Relaxed point defects in CaZn2As2 (P-3m1)

Each is one defect in a periodic cell, named by the atoms that it adds and removes. Nearby atoms may have rearranged, and its site needn't be the most stable one. Unless it was free, the lattice is the bulk crystal's, which may come from another functional.

Ca in place of one As atom (As19Ca11Zn20, charge +3), loosely relaxed in r2SCAN:
50
Lattice="6.2189 3.5905 6.989 -4.1459 7.1809 6.989 -4.1459 -7.1809 6.989" pbc="T T T"
Zn 1.941 1.464 4.409
Ca -1.446 1.551 4.668
As -2.077 -1.175 5.207
As 4.177 2.366 5.199
Ca -1.974 -3.609 6.967
Ca 2.233 3.678 7.009
Ca -4.109 0.04 7.094
Ca -2.085 3.813 7.22
Ca 0.121 -0.125 7.262
As -1.973 1.275 8.718
As -4.027 -2.332 8.779
As -4.098 4.862 8.847
As 4.322 4.889 8.828
As 0.087 -2.403 8.876
As 2.169 1.3 8.852
As 0.13 4.871 8.873
Zn -3.872 -4.632 9.514
Zn 0.03 2.454 9.503
Zn 2.231 6.137 9.529
Zn 2.168 -1.178 9.616
Zn -1.974 -1.145 9.571
Zn -4.074 2.452 9.56
Zn 4.276 2.497 9.58
Zn -2.033 6.091 9.638
Zn 2.15 3.711 10.85
Zn -3.98 -2.591 11.357
Zn -6.1 1.15 11.398
Zn -1.985 1.192 11.372
Zn -4.14 4.777 11.428
Zn 2.146 8.407 11.357
Zn 0.08 -2.439 11.464
Zn 2.127 1.07 11.474
Zn -0.185 4.987 11.484
As -2.008 -1.215 12.129
As -4.037 2.396 12.127
As 0.043 2.487 12.141
As -6.06 -1.307 12.15
As 2.16 -1.261 12.177
As 2.06 5.963 12.173
As -2.218 6.165 12.192
Ca -8.188 -0.016 13.939
Ca -4.023 0.038 13.947
Ca 0.09 0.034 13.95
Ca -2.025 3.657 14.005
Ca 0.026 7.229 14.02
As -6.099 1.223 15.781
As -1.957 1.282 15.773
As 0.082 4.837 15.812
Zn -4.048 2.393 16.59
Zn 0.119 2.447 16.567

Ca in place of one As atom (As19Ca11Zn20, charge +5), loosely relaxed in r2SCAN:
50
Lattice="6.2189 3.5905 6.989 -4.1459 7.1809 6.989 -4.1459 -7.1809 6.989" pbc="T T T"
Ca -0.004 0.196 3.691
As -2.075 -1.154 5.2
As 4.252 2.458 5.29
Ca -1.993 -3.519 6.987
Ca -2.187 3.651 7.084
Ca 2.186 3.676 7.053
Ca -0.033 -0.107 7.243
As -4.126 -2.237 8.832
As 1.998 1.235 8.809
As -2.053 1.275 8.822
As 0.069 4.79 8.78
As 0.027 -2.359 8.884
As -4.148 4.869 8.902
As 4.153 4.892 8.921
Zn -4.14 -4.557 9.056
Zn -1.937 5.926 9.429
Zn 4.009 2.32 9.476
Zn -1.988 -1.102 9.603
Zn -4.139 2.394 9.647
Zn -0.021 2.448 9.643
Zn 1.975 6.161 9.588
Zn 2.093 -1.148 9.653
Zn -4.112 -1.871 11.242
Zn 3.396 4.541 11.253
Zn -1.339 8.105 11.285
Zn 0.036 -2.349 11.445
Zn -2.046 1.238 11.432
Zn 1.999 1.207 11.447
Zn -0.057 4.784 11.404
Zn 2.151 8.426 11.398
Zn -6.24 1.225 11.468
Zn -4.156 4.591 11.459
As -6.181 -1.201 12.239
As -2.034 -1.185 12.208
As -4.134 2.344 12.242
As -0.018 2.46 12.207
As -2.139 6.011 12.21
As 1.934 6.076 12.237
As 2.072 -1.144 12.263
Ca -8.214 0.028 13.94
Ca -4.094 0.015 14.002
Ca -0.056 0.138 13.965
Ca -2.047 3.631 14.044
Ca 2.029 3.703 14.049
Ca -0.05 7.192 14.108
As -2.072 1.285 15.831
As -6.196 1.291 15.925
As -0.001 4.859 15.885
Zn -4.046 2.525 16.606
Zn -0.054 2.497 16.574

Ca in place of one As atom (As19Ca11Zn20, charge -1), loosely relaxed in r2SCAN:
50
Lattice="6.2189 3.5905 6.989 -4.1459 7.1809 6.989 -4.1459 -7.1809 6.989" pbc="T T T"
Zn 0.042 2.585 3.217
Zn 1.967 1.174 3.718
Zn -1.854 1.286 4.863
As -2.244 -1.319 5.074
As 3.909 2.339 5.104
Ca 0.822 1.926 6.024
Ca -2.181 -3.667 6.913
Ca -2.124 3.635 6.896
Ca -0.36 -0.464 7.075
Ca 2.394 4.047 7.224
As 2.046 1.26 8.678
As -4.173 4.805 8.73
As -0.032 -2.517 8.847
As -4.097 -2.408 8.821
As -2.042 1.216 8.758
As 0.046 4.79 8.797
As 4.364 4.944 8.979
Zn -2.063 5.977 9.366
Zn 2.053 -1.187 9.459
Zn -4.157 2.418 9.476
Zn 0.002 2.438 9.509
Zn -2.153 -1.192 9.616
Zn 4.16 2.521 9.552
Zn 2.176 6.006 9.662
Zn 1.922 1.182 11.301
Zn -4.242 4.766 11.341
Zn -0.042 -2.471 11.413
Zn -6.271 1.203 11.358
Zn -2.04 1.271 11.37
Zn -0.15 4.927 11.413
Zn 1.985 8.407 11.435
Zn -4.068 -2.63 11.927
As 1.989 -1.202 12.044
As -6.268 -1.164 12.087
As -1.966 -1.075 12.122
As -4.174 2.391 12.063
As -0.048 2.507 12.128
As -2.292 6.139 12.095
As 1.97 6.005 12.16
Ca -4.014 -0.051 13.828
Ca -2.108 3.583 13.936
Ca -0.049 7.178 13.942
Ca 0.091 0.089 13.994
Ca 2.043 3.593 13.962
As -6.061 1.06 15.337
As -0.013 4.792 15.731
As -2.015 1.194 15.786
Zn -4.144 2.255 16.426
Zn 0.089 2.38 16.555
Ca -2.091 3.59 20.863

Ca in place of one As atom (As19Ca11Zn20, charge -3), loosely relaxed in r2SCAN:
50
Lattice="6.2189 3.5905 6.989 -4.1459 7.1809 6.989 -4.1459 -7.1809 6.989" pbc="T T T"
Zn -0.197 2.766 3.344
Zn 1.762 1.279 3.538
Zn -1.749 1.324 4.901
As -2.257 -1.328 5.025
As 3.91 2.311 5.088
Ca 0.914 1.878 5.969
Ca -2.188 -3.649 6.866
Ca -2.056 3.608 6.94
Ca -0.379 -0.447 7.085
Ca 2.342 4.016 7.333
As -4.11 -2.395 8.714
As 2.006 1.237 8.679
As -4.155 4.828 8.719
As -0.036 -2.542 8.823
As -2.079 1.18 8.785
As 4.397 4.949 8.947
As 0.038 4.812 8.952
Zn 2.018 -1.192 9.441
Zn -2.062 6.018 9.363
Zn -4.159 2.446 9.475
Zn -0.051 2.422 9.51
Zn 4.176 2.539 9.531
Zn -2.179 -1.26 9.588
Zn 2.238 6.049 9.665
Zn 1.909 1.129 11.302
Zn -0.038 -2.511 11.436
Zn -6.242 1.21 11.414
Zn -2.039 1.2 11.375
Zn -4.198 4.803 11.356
Zn -0.135 4.942 11.521
Zn 2.012 8.41 11.458
As 1.975 -1.223 12.021
Zn -4.081 -2.691 12.136
As -6.231 -1.164 12.071
As -1.987 -1.153 12.099
As -4.14 2.415 12.057
As -0.067 2.431 12.114
As -2.295 6.242 12.055
As 2.052 6.02 12.155
Ca -3.959 -0.11 13.844
Ca -2.08 3.602 13.903
Ca 2.023 3.609 13.903
Ca -0.022 7.169 13.929
Ca 0.076 0.053 13.964
As -6.016 1.059 15.236
As -1.983 1.228 15.779
As -0.014 4.812 15.753
Zn -4.155 2.222 16.43
Zn 0.127 2.382 16.548
Ca -2.098 3.595 20.835

Ca in place of one As atom (As19Ca11Zn20, charge +2, atomic moments summing to 0.5 μB), loosely relaxed in r2SCAN:
50
Lattice="6.2189 3.5905 6.989 -4.1459 7.1809 6.989 -4.1459 -7.1809 6.989" pbc="T T T"
Zn 1.895 1.499 4.425
Ca -1.474 1.507 4.628
As -2.037 -1.218 5.218
As 4.147 2.401 5.212
Ca -1.97 -3.62 6.956
Ca -4.1 0.043 7.038
Ca 2.226 3.682 7.057
Ca 0.122 -0.145 7.245
Ca -2.12 3.8 7.213
As -1.975 1.262 8.727
As -4.024 -2.32 8.768
As 2.158 1.268 8.849
As 4.355 4.908 8.805
As 0.081 -2.414 8.874
As -4.107 4.856 8.875
As 0.099 4.882 8.88
Zn -3.858 -4.622 9.508
Zn 0.036 2.453 9.494
Zn 2.245 6.131 9.546
Zn 2.169 -1.193 9.593
Zn -1.975 -1.146 9.572
Zn -4.073 2.438 9.569
Zn 4.245 2.501 9.587
Zn -2.044 6.1 9.626
Zn 2.139 3.718 10.769
Zn -3.981 -2.595 11.35
Zn -6.098 1.134 11.393
Zn -1.991 1.186 11.387
Zn 2.123 8.44 11.402
Zn 0.069 -2.421 11.468
Zn 2.138 1.081 11.474
Zn -4.112 4.762 11.457
Zn -0.146 4.996 11.497
As -2.015 -1.218 12.141
As -4.043 2.371 12.136
As 0.045 2.468 12.135
As -6.05 -1.297 12.154
As 2.162 -1.269 12.155
As 2.073 6.037 12.195
As -2.196 6.175 12.178
Ca -8.185 -0.013 13.95
Ca 0.098 0.043 13.939
Ca -4.024 0.03 13.972
Ca -2.01 3.645 13.994
Ca 0.025 7.24 14.017
As -6.083 1.238 15.777
As -1.954 1.286 15.797
As 0.096 4.827 15.8
Zn -4.051 2.395 16.61
Zn 0.125 2.446 16.562

Ca in place of one As atom (As19Ca11Zn20, charge +4, atomic moments summing to 0.3 μB), loosely relaxed in r2SCAN:
50
Lattice="6.2189 3.5905 6.989 -4.1459 7.1809 6.989 -4.1459 -7.1809 6.989" pbc="T T T"
Ca 0.003 0.198 3.7
As -2.098 -1.154 5.178
As 4.269 2.474 5.285
Ca -2.03 -3.522 6.997
Ca -2.111 3.607 7.006
Ca 2.116 3.632 6.982
Ca -0.049 -0.037 7.197
As -4.129 -2.228 8.835
As 2 1.242 8.804
As -2.066 1.278 8.831
As 0.07 4.794 8.776
As 0.018 -2.339 8.86
As -4.133 4.864 8.886
As 4.145 4.887 8.91
Zn -4.157 -4.524 9.224
Zn -1.933 5.933 9.426
Zn 4.006 2.348 9.472
Zn -2.011 -1.095 9.618
Zn 2.087 -1.139 9.636
Zn -4.148 2.405 9.635
Zn -0.024 2.45 9.635
Zn 1.984 6.144 9.592
Zn -4.112 -2.167 11.323
Zn 3.546 4.68 11.331
Zn -1.401 8.166 11.324
Zn 0.023 -2.34 11.44
Zn -2.061 1.223 11.431
Zn 2.007 1.207 11.435
Zn -0.067 4.773 11.387
Zn 2.158 8.436 11.417
Zn -6.234 1.214 11.45
Zn -4.17 4.602 11.463
As -6.16 -1.194 12.228
As -2.052 -1.193 12.199
As 2.077 -1.157 12.23
As -4.147 2.35 12.241
As -0.023 2.438 12.204
As -2.127 6 12.205
As 1.903 6.085 12.23
Ca -8.207 0.041 13.955
Ca -4.089 0.025 13.999
Ca -0.035 0.103 13.97
Ca -2.05 3.623 14.043
Ca 2.026 3.702 14.032
Ca -0.043 7.215 14.106
As -2.055 1.285 15.836
As -6.199 1.301 15.929
As -0.005 4.863 15.865
Zn -4.041 2.53 16.594
Zn -0.023 2.504 16.601

Ca in place of one As atom (As19Ca11Zn20, charge -2, atomic moments summing to 0.4 μB), loosely relaxed in r2SCAN:
50
Lattice="6.2189 3.5905 6.989 -4.1459 7.1809 6.989 -4.1459 -7.1809 6.989" pbc="T T T"
Zn -0.117 2.655 3.299
Zn 1.86 1.242 3.61
Zn -1.816 1.307 4.893
As -2.247 -1.316 5.058
As 3.902 2.326 5.09
Ca 0.867 1.892 5.991
Ca -2.182 -3.651 6.901
Ca -2.089 3.628 6.909
Ca -0.363 -0.457 7.092
Ca 2.372 4.031 7.264
As 2.032 1.247 8.677
As -4.164 4.816 8.726
As -0.026 -2.532 8.838
As -4.107 -2.411 8.782
As -2.057 1.201 8.776
As 0.043 4.797 8.859
As 4.371 4.934 8.953
Zn -2.059 6 9.373
Zn 2.043 -1.187 9.456
Zn -4.159 2.435 9.478
Zn -0.013 2.428 9.515
Zn 4.166 2.52 9.547
Zn -2.159 -1.232 9.604
Zn 2.207 6.022 9.663
Zn 1.919 1.169 11.305
Zn -0.03 -2.49 11.421
Zn -6.266 1.212 11.384
Zn -2.038 1.236 11.378
Zn -4.215 4.791 11.356
Zn 1.993 8.411 11.444
Zn -0.146 4.933 11.461
Zn -4.074 -2.667 12.01
As 1.984 -1.2 12.036
As -6.254 -1.156 12.077
As -1.967 -1.113 12.106
As -4.161 2.404 12.062
As -0.058 2.474 12.127
As -2.29 6.198 12.073
As 2.003 6.009 12.156
Ca -3.981 -0.08 13.823
Ca -2.097 3.595 13.922
Ca 2.037 3.596 13.945
Ca -0.031 7.175 13.932
Ca 0.082 0.065 13.984
As -6.027 1.051 15.274
As -0.012 4.803 15.738
As -1.997 1.208 15.78
Zn -4.146 2.232 16.425
Zn 0.107 2.385 16.551
Ca -2.1 3.594 20.85

Zn in place of one As atom (As19Ca10Zn21, charge +3), relaxed in r2SCAN:
50
Lattice="6.2189 3.5905 6.989 -4.1459 7.1809 6.989 -4.1459 -7.1809 6.989" pbc="T T T"
Zn -2.35 1.044 4.348
Zn 2.346 1.016 4.385
Zn 0.063 2.361 4.884
As -2.065 -1.216 5.179
As 4.15 2.401 5.22
Ca -2.029 -3.6 6.977
Ca -4.122 7.152 6.997
Ca 0.012 -0.101 7.073
Ca -2.153 3.631 7.068
Ca 2.157 3.637 7.074
As -4.147 -2.355 8.849
As 0.021 -2.387 8.822
As -2.04 1.206 8.784
As 2.068 1.227 8.786
As -4.152 4.778 8.807
As 0.004 4.79 8.785
As 4.176 4.822 8.897
Zn -4.136 -4.712 9.292
Zn -2.022 -1.167 9.559
Zn 2.091 -1.168 9.575
Zn -4.135 2.378 9.563
Zn 0.007 2.408 9.568
Zn 4.155 2.352 9.563
Zn -2.093 5.942 9.564
Zn 2.019 6.043 9.562
Zn -4.156 -2.206 11.332
Zn 0.023 -2.4 11.405
Zn -6.208 1.213 11.382
Zn -2.074 1.207 11.385
Zn 2.041 1.19 11.404
Zn -4.16 4.744 11.382
Zn -0.023 4.751 11.384
Zn 2.087 8.384 11.378
As -6.209 -1.209 12.183
As -2.069 -1.233 12.164
As 2.081 -1.211 12.175
As -4.14 2.378 12.158
As -0.016 2.385 12.173
As -2.111 5.93 12.172
As 2.049 5.996 12.169
Ca -4.124 0.008 13.967
Ca -0.023 0.035 13.958
Ca -2.061 3.571 14.002
Ca 2.063 3.625 13.979
Ca -0.018 7.17 14.019
As -2.082 1.219 15.807
As 0.005 4.801 15.802
As -6.225 1.216 15.905
Zn -4.108 2.446 16.566
Zn -0.045 2.448 16.555

Zn in place of one As atom (As19Ca10Zn21, charge -3), relaxed in r2SCAN:
50
Lattice="6.2189 3.5905 6.989 -4.1459 7.1809 6.989 -4.1459 -7.1809 6.989" pbc="T T T"
Zn 1.89 1.248 4.567
Zn -1.936 1.253 4.569
As -2.107 -1.262 5.148
As 4.159 2.365 5.121
Zn -0.013 2.385 5.371
Ca -0.014 0.035 6.938
Ca -2.043 3.577 6.923
Ca 2.053 3.58 6.939
Ca -2.102 -3.607 6.981
As -4.12 -2.372 8.707
As 4.187 4.812 8.745
As 0.007 -2.388 8.792
As -2.076 1.215 8.813
As 2.097 1.21 8.824
As -4.136 4.815 8.789
As 0.019 4.826 8.812
Zn 2.073 -1.176 9.528
Zn -4.136 2.434 9.534
Zn 0.009 2.43 9.463
Zn 2.14 5.973 9.548
Zn -2.118 -1.192 9.553
Zn 4.152 2.481 9.56
Zn -2.047 6.062 9.557
Zn -4.111 -4.754 9.879
Zn -0.012 -2.43 11.402
Zn 2.069 1.15 11.401
Zn -6.255 1.176 11.395
Zn -2.052 1.183 11.397
Zn -4.175 4.751 11.41
Zn -0.031 4.773 11.396
Zn 2.082 8.371 11.42
Zn -4.132 -2.575 11.574
As -6.223 -1.176 12.112
As -2.054 -1.173 12.13
As 2.048 -1.222 12.138
As -4.165 2.357 12.142
As 0.008 2.387 12.127
As -2.1 5.925 12.14
As 2.017 5.976 12.134
Ca 2.098 3.598 13.934
Ca -0.019 7.198 13.924
Ca -4.133 -0.018 13.966
Ca 0.03 -0.012 13.965
Ca -2.072 3.579 13.955
As -6.199 1.206 15.709
As -2.033 1.211 15.772
As 0.013 4.812 15.764
Zn -4.16 2.36 16.524
Zn 0.084 2.391 16.532
Ca -2.067 3.604 20.944

One interstitial Zn atom (As38Ca19Zn39, charge +2), relaxed in r2SCAN:
96
Lattice="10.3648 -3.5905 -6.989 -2.073 10.7714 -6.989 12.4378 0 6.989" pbc="T T T"
Zn 10.475 5.91 -11.459
Zn 8.292 7.2 -10.544
Zn 12.466 4.763 -9.606
Zn 8.3 4.659 -9.497
Zn 6.121 8.43 -9.476
As 8.297 2.336 -8.773
As 12.435 2.389 -8.817
As 6.248 5.974 -8.833
As 10.358 5.993 -8.834
As 14.504 5.971 -8.809
Ca 8.287 -0.012 -6.99
Ca 12.436 0.017 -7.015
Ca 6.22 3.571 -6.963
Ca 10.371 3.606 -6.992
Ca 14.486 3.573 -7.014
Ca 4.153 7.166 -6.99
Ca 12.457 7.187 -6.967
Ca 16.568 7.173 -7.013
Ca 8.294 7.186 -6.931
As 6.225 1.196 -5.158
As 14.495 1.193 -5.178
As 10.359 1.266 -5.209
As 4.143 4.786 -5.181
As 8.286 4.796 -5.174
As 12.427 4.798 -5.178
As 16.524 4.762 -5.214
As 20.723 4.813 -5.152
As 2.113 8.36 -5.211
As 6.213 8.384 -5.179
As 10.368 8.389 -5.173
As 14.522 8.388 -5.169
As 8.306 -2.404 -5.141
As 12.402 -2.395 -5.144
Zn 10.357 -1.046 -4.48
Zn 18.534 5.907 -4.478
Zn 6.195 -1.182 -4.355
Zn 14.532 -1.171 -4.365
Zn 4.139 2.397 -4.4
Zn 8.271 2.413 -4.393
Zn 12.456 2.407 -4.398
Zn 16.574 2.373 -4.402
Zn 20.721 2.363 -4.372
Zn 2.068 5.962 -4.415
Zn 6.212 5.982 -4.404
Zn 10.361 5.993 -4.398
Zn 14.483 5.999 -4.406
Zn 4.162 9.588 -4.407
Zn 8.287 9.578 -4.409
Zn 16.61 -2.41 -2.585
Zn 2.077 1.188 -2.586
Zn 6.223 1.222 -2.57
Zn 10.37 1.232 -2.614
Zn 14.52 1.22 -2.58
Zn 18.64 1.178 -2.585
Zn 0.019 4.775 -2.595
Zn 4.156 4.786 -2.587
Zn 8.307 4.779 -2.578
Zn 12.441 4.772 -2.579
Zn 16.56 4.761 -2.621
Zn 14.498 8.347 -2.578
Zn 6.214 8.355 -2.588
Zn 10.367 8.369 -2.582
Zn 12.555 -2.323 -2.497
As 6.183 -1.182 -1.777
As 10.371 -1.219 -1.842
As 14.57 -1.174 -1.776
As 18.668 -1.21 -1.811
As 0.004 2.385 -1.82
As 4.145 2.391 -1.807
As 8.305 2.377 -1.806
As 12.44 2.375 -1.811
As 16.598 2.396 -1.808
As 6.227 5.966 -1.818
As 10.376 5.974 -1.81
As 14.524 5.964 -1.817
As 8.285 9.557 -1.822
As 12.445 9.559 -1.814
Ca 4.138 0.008 0
Ca 8.279 0.012 0.024
Ca 12.449 0.014 0.027
Ca 16.609 0.014 0.027
Ca 6.216 3.591 -0.002
Ca 10.364 3.591 0.001
Ca 14.51 3.585 0.005
Ca 8.28 7.166 -0.026
Ca 12.45 7.168 -0.023
As 6.202 1.208 1.819
As 10.351 1.205 1.81
As 14.503 1.211 1.82
As 8.288 4.807 1.813
As 12.425 4.806 1.808
Zn 14.511 -1.188 2.584
Zn 8.287 2.409 2.577
Zn 12.424 2.405 2.574
Zn 10.369 1.185 4.396
Ca 12.434 -0.008 6.915

One Ca vacancy (As38Ca18Zn38, charge -2), relaxed in r2SCAN:
94
Lattice="10.3648 -3.5905 -6.989 -2.073 10.7714 -6.989 12.4378 0 6.989" pbc="T T T"
Zn 10.314 6.008 -11.456
Zn 8.287 4.759 -9.608
Zn 12.425 4.794 -9.572
Zn 6.197 8.382 -9.604
As 8.307 2.37 -8.77
As 12.434 2.383 -8.805
As 6.224 5.977 -8.806
As 10.361 5.976 -8.806
As 14.52 5.97 -8.81
Ca 8.312 -0.042 -6.985
Ca 12.415 -0.035 -6.991
Ca 6.223 3.596 -6.99
Ca 10.362 3.598 -6.994
Ca 14.51 3.591 -6.994
Ca 4.141 7.178 -7
Ca 8.294 7.19 -7.003
Ca 12.432 7.188 -6.992
Ca 16.63 7.18 -6.999
As 8.286 -2.384 -5.176
As 12.424 -2.387 -5.179
As 6.213 1.203 -5.165
As 10.359 1.204 -5.173
As 14.504 1.199 -5.176
As 4.133 4.795 -5.171
As 8.285 4.806 -5.17
As 12.432 4.8 -5.175
As 16.585 4.797 -5.18
As 20.72 4.803 -5.186
As 2.058 8.387 -5.172
As 6.2 8.381 -5.208
As 10.361 8.393 -5.175
As 14.527 8.386 -5.211
Zn 10.356 -1.24 -4.464
Zn 18.694 6.016 -4.474
Zn 6.245 -1.217 -4.39
Zn 14.469 -1.217 -4.399
Zn 4.127 2.39 -4.401
Zn 8.284 2.404 -4.417
Zn 12.436 2.398 -4.417
Zn 16.582 2.396 -4.421
Zn 20.736 2.446 -4.398
Zn 2.047 5.985 -4.412
Zn 6.205 6.003 -4.41
Zn 10.361 6.017 -4.403
Zn 14.516 6.007 -4.42
Zn 4.14 9.579 -4.418
Zn 8.274 9.571 -4.372
Zn 12.455 -2.39 -2.618
Zn 16.589 -2.398 -2.572
Zn 6.213 1.174 -2.569
Zn 10.367 1.164 -2.588
Zn 14.524 1.177 -2.58
Zn 18.682 1.196 -2.578
Zn -0.006 4.735 -2.592
Zn 4.147 4.784 -2.569
Zn 8.293 4.783 -2.573
Zn 12.445 4.777 -2.573
Zn 16.601 4.79 -2.589
Zn 6.26 8.398 -2.592
Zn 14.483 8.397 -2.6
Zn 2.034 1.164 -2.516
Zn 10.372 8.42 -2.528
As 6.202 -1.205 -1.779
As 10.368 -1.212 -1.816
As 14.529 -1.201 -1.782
As 18.671 -1.206 -1.82
As 0.008 2.378 -1.804
As 4.144 2.384 -1.81
As 8.297 2.38 -1.816
As 12.444 2.375 -1.82
As 16.595 2.385 -1.819
As 6.224 5.983 -1.814
As 10.37 5.977 -1.818
As 14.516 5.977 -1.825
As 8.305 9.568 -1.811
As 12.443 9.565 -1.814
Ca 4.098 0.001 0.008
Ca 8.297 -0.007 0.002
Ca 12.434 -0.01 0.013
Ca 16.588 0.003 0.009
Ca 6.219 3.59 0.003
Ca 10.367 3.583 0.003
Ca 14.506 3.585 0
Ca 8.314 7.216 0.001
Ca 12.417 7.222 -0.006
As 6.208 1.211 1.819
As 10.367 1.205 1.816
As 14.504 1.204 1.816
As 8.294 4.799 1.815
As 12.422 4.811 1.78
Zn 14.532 -1.202 2.613
Zn 8.303 2.388 2.579
Zn 12.441 2.422 2.618
Zn 10.415 1.173 4.465
